Relaxed structures: amorphous As24Ge8Te68

A learned potential made each cell by melting and quenching, and DFT then relaxed it at 0 K.

A cell of the glass, with its volume free (As24Ge8Te68), relaxed in r2SCAN+rVV10:
100
Lattice="15.0154 0 0 0 15.0154 0 0 0 15.0154" pbc="T T T"
Te 10.325 4.429 0.07
Te 11.052 11.634 0.162
Te 7.103 12.46 0.254
Ge 4.489 4.254 0.502
Te 7.487 1.271 0.634
Te 12.017 7.586 0.704
Te 1.045 7.536 0.966
As 8.171 8.749 1.113
As 2.173 3.883 1.242
Te 1.886 10.194 1.29
As 12.741 10.115 1.466
Ge 12.567 0.401 1.563
As 8.857 11.058 1.695
Te 13.355 2.822 2.043
Te 3.003 14.359 2.019
Te 10.157 14.683 2.225
Te 6.305 4.772 2.329
Te 14.146 13.492 2.349
As 2.428 5.992 2.576
Te 9.936 8.3 3.129
As 5.199 0.203 3.196
Te 13.841 7.537 3.297
Te 5.045 8.445 3.396
Te 7.072 13.358 3.47
Te 9.549 3.802 3.998
Ge 9.648 1.205 4.306
As 12.14 3.455 4.339
Te 0.445 5.512 4.297
Te 5.479 3.058 4.407
As 4.109 10.624 4.531
Ge 2.058 14.354 4.461
As 0.929 12.167 4.644
As 13.799 13.298 4.944
Te 8.366 9.792 4.983
Te 12.466 11.013 5.028
As 6.816 7.68 5.241
As 11.892 1.153 5.292
Te 0.523 1.297 5.268
As 2.223 9.264 5.329
As 7.891 14.928 5.502
Te 12.02 7.284 5.592
Te 4.326 14.672 5.691
Te 9.761 13.261 6.311
Te 5.6 4.767 6.61
Te 2.832 5.359 6.734
Te 5.543 10.953 6.702
Te 1.305 11.105 6.99
Ge 3.338 7.988 7.127
As 2.28 1.8 7.317
Te 14.138 8.095 7.317
As 5.773 8.452 7.38
Te 11.564 2.291 7.615
Te 8.785 2.645 7.676
Te 9.18 6.647 7.687
Te 14.115 5.34 7.783
Te 12.345 11.341 7.824
As 10.035 9.22 8.103
Te 13.632 13.887 8.067
Te 2.362 14.422 8.463
Te 6.607 14.248 8.6
Ge 8.943 13.135 8.804
Te 4.862 2.317 9.042
Te 0.456 2.577 9.08
As 1.275 5.19 9.231
Te 1.892 8.318 9.271
Te 7.063 5.699 9.642
Te 8.453 10.71 9.68
Te 11.099 7.636 9.954
Ge 9.123 1.71 10.1
Te 4.375 11.55 10.312
As 10.377 14.55 10.281
As 3.702 0.466 10.503
Te 4.151 4.884 10.692
Te 13.359 13.356 10.781
Te 10.841 3.498 11.006
As 5.581 13.83 10.953
Te 0.851 12.176 11.149
Te 14.007 5.427 11.326
Te 7.177 7.868 11.311
Te 7.047 2.059 11.609
Te 12.391 9.407 11.769
Te 3.334 7.264 12.05
Te 14.789 8 12.015
Te 2.621 3.032 12.503
Te 9.219 13.755 12.52
As 9.099 6.578 12.599
Te 3.879 10.903 12.943
Te 1.85 13.822 13.249
Te 0.186 0.997 13.266
Ge 8.783 1.232 13.385
As 11.009 2.494 13.431
Te 6.457 10.19 13.706
Te 14.021 4.226 13.913
As 1.569 4.885 14.039
Te 9.881 8.738 14.005
Te 12.763 14.745 14.045
Te 5.068 1.947 14.378
Te 7.75 5.218 14.401
Te 4.753 6.705 14.486
Te 14.674 10.755 14.761

A cell of the glass, with its volume free (As24Ge8Te68), relaxed in r2SCAN+rVV10:
100
Lattice="15.0656 0 0 0 15.0656 0 0 0 15.0656" pbc="T T T"
Te 2.416 3.401 0.098
Te 13.67 4.365 0.117
As 14.686 12.211 0.182
Ge 0.26 9.788 0.41
As 6.749 4.416 0.54
Te 5.28 1.046 0.893
Te 2.72 9.546 1.331
Te 8.024 0.649 1.587
Te 10.546 3.95 1.687
Te 13.593 8.609 1.876
Te 10.024 7.385 1.995
Te 2.218 14.76 2.011
Te 6.499 9.607 2.064
Te 14.558 0.508 2.249
Te 8.663 11.292 2.198
As 8.094 3.187 2.311
Te 5.018 13.111 2.438
Te 5.223 6.217 2.538
Te 11.029 0.478 2.574
Te 0.457 6.22 3.08
As 10.294 9.621 3.397
Ge 1.8 8.418 3.488
Te 4.189 3.532 3.561
As 4.897 10.793 3.812
Te 1.469 12.364 3.847
Te 12.472 12.084 3.925
As 11.429 3.018 4.06
As 5.427 0.001 4.213
Te 14.137 2.976 4.186
Ge 14.383 13.812 4.214
As 9.334 6.247 4.322
As 10.584 13.797 4.464
Ge 2.432 5.157 4.612
Te 3.948 7.446 4.77
Te 3.11 1.02 4.883
Te 11.784 5.622 5.034
Te 0.281 10.01 4.993
Te 8.943 8.613 5.42
Te 8.008 2.63 5.595
Te 6.614 11.22 5.752
As 7.473 5.147 6.225
Ge 5.735 13.629 6.218
As 14.162 0.194 6.266
Ge 14.252 4.581 6.501
Te 11.586 0.059 6.559
Te 1.784 4.142 6.979
Te 14.231 7.232 7.078
As 3.634 10.906 7.345
As 10.64 3.501 7.384
Te 7.934 14.337 7.425
Te 11.041 11.807 7.673
Te 3.561 13.501 7.709
Te 5.332 4.556 7.826
As 7.365 1.757 8.005
Te 1.829 7.418 8.006
Te 9.297 5.724 8.117
Te 14.978 13.46 8.084
Te 1.127 10.262 8.176
Te 5.231 8.048 8.259
Te 11.115 9.063 8.261
Te 13.015 3.354 8.551
Te 9.619 2.038 9.373
As 12.977 12.33 9.381
Te 3.995 2.101 9.592
As 4.54 10.179 9.6
Te 12.9 6.372 9.8
Te 6.764 11.505 9.802
Te 6.381 6.146 10.023
Te 12.902 9.137 10.413
As 12.012 14.334 10.47
Te 1.361 11.554 10.874
Te 9.947 12.798 10.999
As 5.15 13.283 10.982
Te 6.884 0.184 11.337
Te 3.428 4.646 11.339
Te 2.819 0.674 11.691
Te 14.775 2.619 11.895
Te 8.194 4.359 12
Te 11.269 5.695 12.047
Te 2.348 9.33 12.185
As 13.705 14.081 12.307
Te 9.464 8.703 12.395
Te 5.798 8.026 12.497
Ge 12.564 3.576 12.939
As 8.76 14.173 12.897
Te 10.664 1.756 13.143
Ge 3.774 2.699 13.055
As 13.502 11.745 13.114
Te 0.124 8.271 13.335
As 0.679 4.511 13.475
Te 5.056 12.455 13.506
Te 6.469 2.488 13.731
Te 7.679 11.866 13.659
Te 4.089 6.203 13.756
As 7.781 7.863 14.209
As 8.585 5.499 14.324
Te 12.319 15.011 14.363
Te 11.467 8.939 14.492
Te 1.762 13.529 14.513
Te 11.35 11.721 14.723

A cell of the glass, with its volume free (As24Ge8Te68), relaxed in r2SCAN+rVV10:
100
Lattice="14.9206 0 0 0 14.9206 0 0 0 14.9206" pbc="T T T"
Te 6.729 9.559 0.172
As 14.139 9.713 0.243
Te 1.532 7.752 0.264
Te 12.609 1.361 0.644
As 10.485 5.621 0.66
Ge 7.673 2.432 0.82
Te 5.035 13.787 0.841
Ge 4.411 4.281 1.196
Te 10.569 8.208 1.326
Te 3.079 10.06 1.537
As 13.118 7.976 1.686
Te 1.523 14.548 1.71
As 5.409 7.915 1.763
Ge 7.102 0.195 1.913
Te 1.937 3.968 1.935
Te 9.236 13.597 1.909
As 13.065 3.367 2.346
Ge 13.921 14.893 2.428
Te 0.643 11.048 2.763
Te 12.802 12.509 2.784
Te 10.579 4.106 2.853
Te 7.707 6.992 2.938
Te 4.631 12.05 2.967
Te 6.053 3.976 3.181
Te 2.494 1.608 3.312
As 7.572 9.639 3.579
Te 0.913 7.331 3.771
As 13.906 9.105 3.781
Te 6.461 0.522 4.428
Te 13.517 1.68 4.381
Te 9.988 10.358 4.369
Ge 9.168 12.926 4.399
Te 4.295 5.873 4.766
Te 11.856 6.909 5.056
Te 14.18 5.523 5.242
As 6.88 13.007 5.324
As 0.215 13.207 5.631
As 10.885 14.286 5.642
Te 9.587 1.672 5.804
Te 8.482 5.635 5.787
Te 4.101 10.17 5.811
Te 2.702 14.032 5.874
Te 6.756 9.509 6.104
Ge 5.996 5.444 6.719
Te 2.966 7.752 6.671
Te 12.568 11.011 6.875
Te 5.524 2.872 6.986
Te 0.49 10.938 6.994
As 11.508 3.001 7.098
Te 2.322 1.537 7.256
Ge 12.004 8.464 7.295
Te 13.689 14.597 7.382
As 7.638 13.785 7.574
Te 10.144 13.075 7.857
Te 9.847 4.817 8.11
Te 9.611 8.199 8.479
Te 5.006 6.937 8.631
Te 1.828 4.54 8.675
Te 14.09 7.806 8.703
As 6.632 11.852 8.863
Te 0.724 0.408 9.303
Te 4.792 14.738 9.258
Te 11.559 1.751 9.444
Te 14.258 3.415 9.386
As 5.721 2.296 9.514
Te 8.368 1.882 9.6
Te 8.612 10.358 9.94
As 2.485 12.306 9.993
Te 4.006 10.153 10.113
Te 12.995 5.823 10.206
Te 7.323 5.975 10.307
As 0.55 10.755 10.412
As 13.461 12.224 10.385
As 6.798 13.579 10.615
As 3.177 4.086 10.922
Te 2.151 7.294 10.928
As 10.067 12.892 11.497
Te 2.725 1.512 11.611
Ge 8.247 3.025 11.963
Te 9.947 5.011 12.018
Te 11.85 10.808 11.983
Te 14.133 14.257 11.991
As 6.143 4.344 12.284
Te 2.788 13.059 12.5
Te 11.359 0.066 12.569
Te 1.45 4.968 12.675
Te 7.135 7.983 12.654
Te 13.937 8.64 12.742
Te 5.827 12.222 12.677
Te 12.19 3.51 12.866
Te 2.942 9.06 12.935
As 0.893 10.78 12.864
Te 8.472 0.967 13.504
Te 0.751 2.062 13.473
Te 8.659 12.109 13.543
As 7.052 5.794 14.12
Te 5.235 2.419 14.453
Te 12.982 5.492 14.676
As 4.743 6.373 14.865
Te 12.283 11.775 14.895

A cell of the glass, with its volume free (As24Ge8Te68), relaxed in r2SCAN+rVV10:
100
Lattice="15.1304 0 0 0 15.1304 0 0 0 15.1304" pbc="T T T"
Te 2.781 0.237 0.129
Te 8.016 7.893 0.131
Te 4.408 9.408 0.104
Te 9.737 1.641 0.303
Te 4.991 5.736 0.44
Te 9.705 12.081 0.457
As 3.824 13.054 0.678
Te 14.865 12.373 0.954
Te 12.221 0.95 1.236
Te 11.306 6.147 1.303
As 11.468 10.089 1.252
Te 3.557 3.612 1.467
Te 14.204 7.86 1.551
As 1.349 9.279 1.597
Ge 11.238 13.791 2
Ge 6.213 0.943 2.151
Te 2.688 7.191 2.484
As 5.033 8.427 2.529
Te 5.64 13.517 2.488
As 8.606 1.557 2.721
Te 13.104 12.432 3.175
Te 8.026 5.855 3.272
Te 9.247 14.282 3.624
Te 10.766 9.489 3.671
As 10.391 6.826 3.754
Te 4.852 2.373 3.887
Te 1.146 10.542 3.948
Te 0.464 2.974 4.103
Te 7.504 10.266 4.193
Te 4.69 10.447 4.196
As 14.196 0.78 4.302
Te 2.432 14.186 4.314
Te 11.454 4.015 4.726
Te 5.739 6.425 5.139
Te 13.411 6.117 5.203
Te 14.355 9.043 5.333
Te 6.207 0.616 5.777
Te 12.148 1.267 5.939
Ge 7.298 8.369 6.046
As 0.58 15.004 6.043
As 14.565 12.828 6.218
Te 4.314 13.671 6.213
Te 0.207 4.426 6.499
Te 3.283 7.518 6.472
Ge 9.937 4.819 6.772
Te 12.157 13.583 6.883
Te 7.919 3.202 7.041
Te 9.645 7.487 6.951
Te 7.896 13.236 7.53
As 0.31 8.885 7.773
Te 2.264 10.636 7.804
Te 5.741 4.849 7.949
Te 5.927 9.297 8.079
Te 2.205 2.53 8.35
Ge 0.229 12.162 8.436
As 13.62 10.389 8.615
As 15.045 1.159 8.88
Te 11.469 4.183 8.851
Ge 7.6 11.061 8.961
Te 3.379 6.613 9.069
Te 5.223 0.599 9.258
Te 0.437 6.17 9.462
Te 11.87 0.233 9.588
Te 12.61 6.94 9.796
Te 9.981 10.25 9.769
As 7.458 14.393 9.905
Te 0.721 14.104 10.088
As 9.21 4.707 10.154
As 4.333 12.108 10.247
Ge 1.378 3.854 10.477
Te 5.828 4.119 10.737
As 12.506 13.114 10.81
As 6.702 12.224 10.938
Te 13.373 9.446 11.05
As 10.094 12.591 11.012
Te 14.907 2.051 11.412
Te 8.791 2.472 11.489
Te 6.052 6.767 11.612
As 1.285 9.748 11.613
Te 3.934 0.769 11.677
Te 4.011 9.964 11.73
Te 11.468 1.922 11.884
Te 10.37 6.297 11.988
As 3.528 13.388 12.211
Te 2.989 4.333 12.497
Te 10.002 10.811 12.924
Te 0.769 11.959 13.023
Ge 8.009 6.128 13.206
Te 12.573 14.075 13.235
Te 13.659 5.206 13.372
Te 1.429 7.878 13.469
As 5.34 12.817 13.837
Te 7.126 14.677 13.911
As 14.008 7.774 13.987
As 13.436 11.654 13.995
Te 0.835 4.06 14.335
Te 6.841 10.363 14.259
Te 5.241 1.743 14.875
As 10.661 8.164 14.931
Te 7.326 4.211 14.983

A cell of the glass, with its volume free (As24Ge8Te68), relaxed in r2SCAN+rVV10:
100
Lattice="15.0033 0 0 0 15.0033 0 0 0 15.0033" pbc="T T T"
Ge 8.766 7.152 0.112
Te 11.38 7.415 0.113
Te 13.798 14.809 0.167
As 9.277 1.16 0.423
Te 3.522 0.997 0.46
As 2.447 4.827 0.498
Te 0.772 12.951 0.727
As 0.449 6.236 1.078
As 0.384 1.679 1.341
Te 7.855 9.247 1.383
Te 7.798 5.161 1.467
Te 4.187 6.788 1.723
Ge 11.39 10.934 1.923
Te 7.358 1.917 2.072
Te 13.828 10.064 2.195
Te 3.99 12.258 2.307
Te 13.387 3.109 2.368
Ge 11.069 7.414 2.685
Ge 3.348 14.751 2.776
Te 2.391 3.479 3.019
Te 10.984 13.351 3
As 9.749 9.479 3.145
As 0.18 4.885 3.203
Te 2.429 8.474 3.248
Te 10.023 5.206 3.647
Te 7.153 12.187 3.704
Ge 7.061 14.848 3.703
Te 0.911 14.617 3.813
Te 13.332 7.833 3.89
Te 10.192 1.951 4.261
Te 4.799 9.532 4.335
Te 4.819 0.684 4.729
Te 5.647 4.915 4.888
As 3.682 11.86 4.926
Te 1.201 10.959 4.981
As 9.469 12.532 5.013
Te 12.984 13.727 5.216
Te 7.347 7.056 5.31
As 12.461 2.305 5.648
Te 12.118 4.991 5.713
Te 8.794 0.082 5.809
As 1.754 0.364 6.25
Te 0.817 2.853 6.293
Te 12.395 10.746 6.299
Te 0.275 6.205 6.54
As 5.672 8.156 6.991
Te 7.559 10.032 7.128
Te 8.851 3.917 7.294
Ge 6.253 4.298 7.341
As 2.836 6.371 7.423
Te 11.372 8.312 7.433
Te 14.802 13.975 7.498
Te 1.593 9.974 7.612
Ge 2.65 3.916 7.949
Te 11.604 1.623 8.089
Te 4.745 2.336 8.09
Te 4.097 10.968 8.119
Te 10.976 12.485 8.238
Te 6.556 13.994 8.44
As 14.067 1.189 8.853
Te 14.37 7.483 8.885
Te 5.773 6.261 9.016
Te 9.365 9.109 9.161
As 3.172 13.149 9.321
Te 11.728 5.213 9.492
As 9.064 5.191 9.561
Te 8.987 14.212 9.788
Te 2.062 7.013 9.88
Te 1.947 1.089 10.065
Te 1.591 3.913 10.334
Te 12.607 12.027 10.526
As 5.192 13.567 10.682
Te 8.562 2.889 10.778
As 13.295 9.529 11.108
Te 5.117 9.58 11.116
Te 1.516 12.067 11.118
Te 13.943 0.284 11.347
Te 4.23 0.851 11.678
Te 10.938 8.625 11.838
As 11.59 5.962 11.98
Te 11.254 0.013 12.067
Te 7.998 11.626 12.266
Te 14.161 6.256 12.437
Ge 3.265 10.784 12.556
Te 7.795 7.247 12.68
Te 3.347 5.668 12.988
Te 11.722 2.624 13.051
As 7.74 3.433 13.172
Te 14.187 10.812 13.215
Te 7.739 0.726 13.33
As 6.655 9.577 13.289
Te 4.565 12.64 13.934
As 2.437 14.166 13.87
Te 0.716 3.076 14.054
Te 1.973 9.154 14.113
As 4.262 7.774 14.247
Te 11.354 11.744 14.438
As 9.814 3.47 14.642
As 13.848 4.852 14.697
Te 8.699 12.789 14.667

A cell of the glass, with its volume free (As24Ge8Te68), relaxed in r2SCAN+rVV10:
100
Lattice="15.1204 0 0 0 15.1204 0 0 0 15.1204" pbc="T T T"
As 6.933 15.067 0.071
Te 13.072 2.232 0.208
As 4.227 12.914 0.161
Te 9.547 9.741 0.295
As 9.439 12.384 0.346
As 5.43 10.705 0.402
Te 2.384 1.215 0.496
Ge 1.161 5.668 1.105
Ge 8.4 3.716 1.259
Te 0.024 13.108 1.498
Te 6.006 4.699 1.589
Te 10.217 5.5 1.568
Te 11.812 12.714 1.564
As 13.172 4.163 2.041
Te 2.279 7.782 2.242
As 10.86 1.275 2.343
Te 7.668 12.844 2.253
Te 13.94 8.536 2.427
Te 2.658 14.407 2.808
Te 0.599 3.934 2.963
Te 8.427 1.887 3.133
Te 6.081 8.101 3.125
Te 5.155 0.682 3.268
As 15.042 14.936 3.392
Te 11.453 8.816 3.623
As 0.024 10.5 3.734
As 11.703 3.125 3.792
As 6.966 5.734 3.827
Te 11.299 14.277 3.769
Te 8.273 10.794 3.982
Te 11.453 6.155 4.474
As 1.453 7.213 4.675
Te 3.541 10.668 4.771
As 5.738 13.804 4.87
As 13.229 11.441 5.033
Te 4.963 4.877 5.331
Te 13.558 2.214 5.46
As 5.312 8.892 5.517
Te 15.065 13.35 5.495
As 1.317 9.483 5.612
Ge 3.639 7.07 5.851
Te 9.628 11.98 6.139
Te 7.89 14.546 6.242
As 3.404 1.43 6.273
As 3.879 14.118 6.53
Te 13.316 6.916 6.564
Te 9.137 8.926 6.622
Te 8.912 6.043 6.797
As 11.741 0.866 6.87
Te 6.931 2.142 6.993
Te 13.812 10.52 7.426
Te 1.072 0.949 7.494
Te 10.674 3.115 7.646
Te 15.059 4.729 7.735
Te 6.607 5.574 8.167
Te 4.327 2.581 8.448
Te 3.352 7.071 8.452
Te 5.362 13.808 8.634
Te 6.745 9.909 8.746
Ge 10.55 9.079 8.84
Te 13.333 0.178 8.915
As 0.733 6.967 8.913
Te 11.682 11.467 8.978
As 8.584 2.248 9.058
Te 1.429 12.333 9.116
Te 12.258 7.126 9.22
Te 9.249 14.787 9.329
Te 1.505 2.835 9.472
Te 3.224 13.997 10.41
Te 1.49 10.034 10.644
Ge 11.42 0.362 10.663
Te 8.698 8.682 10.68
Te 4.932 10.542 10.728
Te 7.389 5.518 10.945
Te 1.529 6.018 11.281
Te 13.316 4.055 11.357
Te 5.025 4.183 11.526
Te 5.557 1.471 11.826
Te 10.962 2.702 11.793
Te 14.472 11.647 11.752
Te 10.016 11.872 11.792
Te 5.194 8.138 12.113
Te 11.027 7.597 12.208
Te 14.884 0.389 12.521
Te 12.103 13.742 12.556
Te 0.006 7.665 12.98
Te 1.634 2.877 13.291
Ge 11.073 9.931 13.294
Te 6.991 11.452 13.534
As 5.716 13.777 13.47
Ge 14.299 3.898 13.789
Te 2.217 12.22 13.754
Te 9.212 0.57 13.976
As 8.215 3.009 14.013
Te 13.485 10.552 14.155
Te 3.783 8.98 14.296
As 5.923 2.1 14.384
Te 3.026 5.038 14.512
Ge 0.988 14.431 14.505
As 14.189 6.105 14.9
